Relaxed structures: R-3m LiPb(11-20) on P63/mmc SrIn2P2(10-10)

9 cells of LiPb(11-20) on 2 of SrIn2P2(10-10), with [1-100] along [1-210]; the film is strained by −2.5% and −4.6% in the plane and +4.0% along its normal. The learned potential PET-MAD placed the film on the substrate, for up to three pairs of terminations. DFT then relaxed up to 6 Å on each side of the interface, with the rest of the substrate held and the rest of the film rigid, and the same atoms of each slab alone.

The interface (56 In, 45 Li, 56 P, 45 Pb and 28 Sr atoms), relaxed in r2SCAN+rVV10:
230
Lattice="8.2152 0 0 0 17.8801 0 0 0 51.2" pbc="T T F"
In 0.003 14.798 6.745
In 4.11 14.798 6.745
In 4.106 12.035 6.762
In 8.213 12.035 6.762
P 2.053 10.722 7.413
P 6.161 10.722 7.413
P 2.055 16.114 7.396
P 6.163 16.114 7.396
Sr 4.106 0.213 8.641
Sr 8.214 0.213 8.641
Sr 4.107 8.73 8.642
Sr 8.214 8.73 8.642
P 2.052 1.941 9.778
P 6.16 1.941 9.778
P 2.054 7.002 9.774
P 6.162 7.002 9.774
In 2.051 12.015 9.834
In 6.159 12.015 9.834
In 2.054 14.823 9.825
In 6.162 14.823 9.825
In 4.105 3.091 10.893
In 8.213 3.091 10.893
In 0 5.859 10.891
In 4.107 5.859 10.891
P 4.105 10.882 10.963
P 8.212 10.882 10.963
P 0 15.947 10.961
P 4.107 15.947 10.961
Sr 2.053 0.072 12.159
Sr 6.16 0.072 12.159
Sr 2.051 8.865 12.156
Sr 6.159 8.865 12.156
P 0 1.946 13.348
P 4.108 1.946 13.348
P 0 6.994 13.348
P 4.108 6.994 13.348
In 0 12.021 13.348
In 4.108 12.021 13.348
In 0 14.8 13.348
In 4.108 14.8 13.348
In 2.054 3.081 14.534
In 6.161 3.081 14.534
In 2.054 5.859 14.534
In 6.161 5.859 14.534
P 2.054 10.886 14.534
P 6.161 10.886 14.534
P 2.054 15.934 14.534
P 6.161 15.934 14.534
Sr 0 0 15.72
Sr 4.108 0 15.72
Sr 0 8.94 15.72
Sr 4.108 8.94 15.72
P 2.054 1.946 16.906
P 6.161 1.946 16.906
P 2.054 6.994 16.906
P 6.161 6.994 16.906
In 2.054 12.021 16.906
In 6.161 12.021 16.906
In 2.054 14.8 16.906
In 6.161 14.8 16.906
In 0 3.081 18.091
In 4.108 3.081 18.091
In 0 5.859 18.091
In 4.108 5.859 18.091
P 0 10.886 18.091
P 4.108 10.886 18.091
P 0 15.934 18.091
P 4.108 15.934 18.091
Sr 2.054 0 19.277
Sr 6.161 0 19.277
Sr 2.054 8.94 19.277
Sr 6.161 8.94 19.277
P 0 1.946 20.463
P 4.108 1.946 20.463
P 0 6.994 20.463
P 4.108 6.994 20.463
In 0 12.021 20.463
In 4.108 12.021 20.463
In 0 14.8 20.463
In 4.108 14.8 20.463
In 2.054 3.081 21.649
In 6.161 3.081 21.649
In 2.054 5.859 21.649
In 6.161 5.859 21.649
P 2.054 10.886 21.649
P 6.161 10.886 21.649
P 2.054 15.934 21.649
P 6.161 15.934 21.649
Sr 0 0 22.834
Sr 4.108 0 22.834
Sr 0 8.94 22.834
Sr 4.108 8.94 22.834
P 2.054 1.946 24.02
P 6.161 1.946 24.02
P 2.054 6.994 24.02
P 6.161 6.994 24.02
In 2.054 12.021 24.02
In 6.161 12.021 24.02
In 2.054 14.8 24.02
In 6.161 14.8 24.02
In 0 3.081 25.206
In 4.108 3.081 25.206
In 0 5.859 25.206
In 4.108 5.859 25.206
P 0 10.886 25.206
P 4.108 10.886 25.206
P 0 15.934 25.206
P 4.108 15.934 25.206
Sr 2.048 9.004 26.422
Sr 6.149 9.017 26.42
Sr 2.065 17.803 26.421
Sr 6.167 17.817 26.422
P 0.033 1.914 27.582
P 4.104 1.922 27.586
P 4.11 7.018 27.586
P 8.181 7.027 27.582
In 4.082 12.01 27.641
In 8.201 12.009 27.641
In 0.013 14.812 27.642
In 4.133 14.812 27.641
In 6.184 3.043 28.659
In 2.066 3.072 28.744
In 2.029 5.896 28.659
In 6.15 5.867 28.743
P 2.029 10.918 28.789
P 6.137 10.945 28.798
P 2.078 15.875 28.8
P 6.186 15.903 28.789
Sr 4.092 9.217 29.996
Sr 8.155 9.196 29.971
Sr 0.06 17.627 29.971
Sr 4.124 17.605 29.997
P 6.26 1.724 31.005
P 1.955 7.219 31.005
P 2.127 1.803 31.11
P 6.088 7.139 31.108
In 3.948 5.817 31.645
In 4.266 3.115 31.672
In 0.043 3.051 31.966
In 8.172 5.899 31.977
Li 5.583 0.661 33.375
Li 2.636 8.294 33.358
Li 5.697 6.526 33.841
Li 2.531 2.436 33.875
Li 5.46 12.47 33.928
Li 2.758 14.366 33.94
Pb 5.446 9.479 34.167
Li 0.003 10.423 34.209
Li 8.21 16.418 34.209
Pb 2.774 17.369 34.182
Pb 2.753 11.352 34.262
Pb 0.002 13.425 34.267
Pb 5.469 15.484 34.261
Pb 5.408 3.473 34.519
Li 8.213 4.478 34.512
Pb 2.815 5.498 34.517
Pb 8.14 1.47 34.569
Pb 0.087 7.492 34.572
Pb 4.062 1.454 36.579
Pb 4.19 7.556 36.551
Pb 6.89 11.49 36.622
Pb 4.132 13.448 36.649
Pb 1.366 15.407 36.626
Pb 1.489 9.527 36.78
Li 1.406 12.478 36.84
Li 6.862 14.428 36.846
Pb 6.768 17.369 36.785
Li 1.383 0.416 36.884
Pb 1.378 3.419 36.864
Pb 6.877 5.6 36.87
Li 6.878 8.611 36.882
Li 4.219 10.511 36.861
Li 4.045 16.389 36.861
Li 6.785 2.533 36.975
Li 4.133 4.515 36.985
Li 1.478 6.498 36.978
Li 5.474 0.5 39.384
Pb 8.212 1.494 39.384
Li 2.735 2.487 39.384
Pb 5.474 3.481 39.384
Li 8.212 4.474 39.384
Pb 2.735 5.467 39.384
Li 5.474 6.46 39.384
Pb 8.212 7.454 39.384
Li 2.735 8.447 39.384
Pb 5.474 9.441 39.384
Li 8.212 10.434 39.384
Pb 2.735 11.427 39.384
Li 5.474 12.421 39.384
Pb 8.212 13.414 39.384
Li 2.735 14.407 39.384
Pb 5.474 15.401 39.384
Li 8.212 16.394 39.384
Pb 2.735 17.387 39.384
Li 1.368 0.511 41.914
Li 6.845 2.498 41.914
Li 4.106 4.484 41.914
Li 1.368 6.471 41.914
Li 6.845 8.458 41.914
Li 4.106 10.445 41.914
Li 1.368 12.431 41.914
Li 6.845 14.418 41.914
Li 4.106 16.405 41.914
Pb 4.107 1.506 41.991
Pb 1.369 3.492 41.991
Pb 6.845 5.479 41.991
Pb 4.107 7.466 41.991
Pb 1.369 9.452 41.991
Pb 6.845 11.439 41.991
Pb 4.107 13.426 41.991
Pb 1.369 15.412 41.991
Pb 6.845 17.399 41.991
Li 5.467 0.507 44.511
Pb 8.204 1.501 44.495
Li 2.729 2.494 44.511
Pb 5.465 3.487 44.495
Li 8.206 4.48 44.511
Pb 2.727 5.474 44.495
Li 5.467 6.467 44.511
Pb 8.204 7.461 44.495
Li 2.729 8.454 44.511
Pb 5.465 9.447 44.495
Li 8.206 10.44 44.511
Pb 2.727 11.434 44.495
Li 5.467 12.427 44.511
Pb 8.204 13.421 44.495
Li 2.729 14.414 44.511
Pb 5.465 15.407 44.495
Li 8.206 16.4 44.511
Pb 2.727 17.394 44.495

The strained slab of R-3m LiPb(11-20) alone (45 Li and 45 Pb atoms), relaxed in r2SCAN+rVV10:
90
Lattice="8.2152 0 0 0 17.8801 0 0 0 24" pbc="T T F"
Li 5.467 0.483 6.785
Li 2.73 2.47 6.783
Li 8.206 4.457 6.778
Li 5.467 6.444 6.781
Li 2.729 8.431 6.784
Li 8.206 10.416 6.781
Li 5.466 12.404 6.779
Li 2.727 14.39 6.779
Li 8.204 16.377 6.784
Pb 0 1.493 6.972
Pb 5.477 3.48 6.972
Pb 2.738 5.467 6.971
Pb 0 7.453 6.971
Pb 5.476 9.441 6.971
Pb 2.737 11.427 6.972
Pb 8.214 13.413 6.971
Pb 5.475 15.4 6.971
Pb 2.737 17.387 6.971
Pb 4.19 1.616 9.358
Pb 1.451 3.603 9.356
Pb 6.928 5.589 9.356
Pb 4.19 7.576 9.357
Pb 1.451 9.562 9.357
Pb 6.927 11.549 9.355
Pb 4.189 13.536 9.356
Pb 1.451 15.522 9.357
Pb 6.928 17.509 9.359
Li 1.469 0.648 9.52
Li 6.945 2.635 9.521
Li 4.207 4.622 9.52
Li 1.468 6.608 9.52
Li 6.945 8.594 9.52
Li 4.206 10.581 9.521
Li 1.467 12.568 9.52
Li 6.944 14.554 9.52
Li 4.206 16.541 9.52
Li 5.48 0.501 12.008
Pb 0.003 1.494 12.008
Li 2.741 2.487 12.008
Pb 5.48 3.481 12.008
Li 0.003 4.474 12.008
Pb 2.741 5.467 12.008
Li 5.48 6.461 12.008
Pb 0.003 7.454 12.008
Li 2.741 8.447 12.008
Pb 5.48 9.441 12.008
Li 0.003 10.434 12.008
Pb 2.741 11.427 12.008
Li 5.48 12.421 12.008
Pb 0.003 13.414 12.008
Li 2.741 14.407 12.008
Pb 5.48 15.401 12.008
Li 0.003 16.394 12.008
Pb 2.741 17.387 12.008
Li 1.374 0.511 14.538
Li 6.85 2.498 14.538
Li 4.112 4.485 14.538
Li 1.374 6.471 14.538
Li 6.85 8.458 14.538
Li 4.112 10.445 14.538
Li 1.374 12.431 14.538
Li 6.85 14.418 14.538
Li 4.112 16.405 14.538
Pb 4.113 1.506 14.615
Pb 1.374 3.492 14.615
Pb 6.851 5.479 14.615
Pb 4.113 7.466 14.615
Pb 1.374 9.452 14.615
Pb 6.851 11.439 14.615
Pb 4.113 13.426 14.615
Pb 1.374 15.413 14.615
Pb 6.851 17.399 14.615
Li 5.473 0.507 17.135
Pb 8.21 1.501 17.119
Li 2.735 2.494 17.135
Pb 5.471 3.487 17.119
Li 8.211 4.48 17.135
Pb 2.733 5.474 17.119
Li 5.473 6.467 17.135
Pb 8.21 7.461 17.119
Li 2.735 8.454 17.135
Pb 5.471 9.447 17.119
Li 8.211 10.44 17.135
Pb 2.733 11.434 17.119
Li 5.473 12.427 17.135
Pb 8.21 13.421 17.119
Li 2.735 14.414 17.135
Pb 5.471 15.408 17.119
Li 8.211 16.4 17.135
Pb 2.733 17.394 17.119
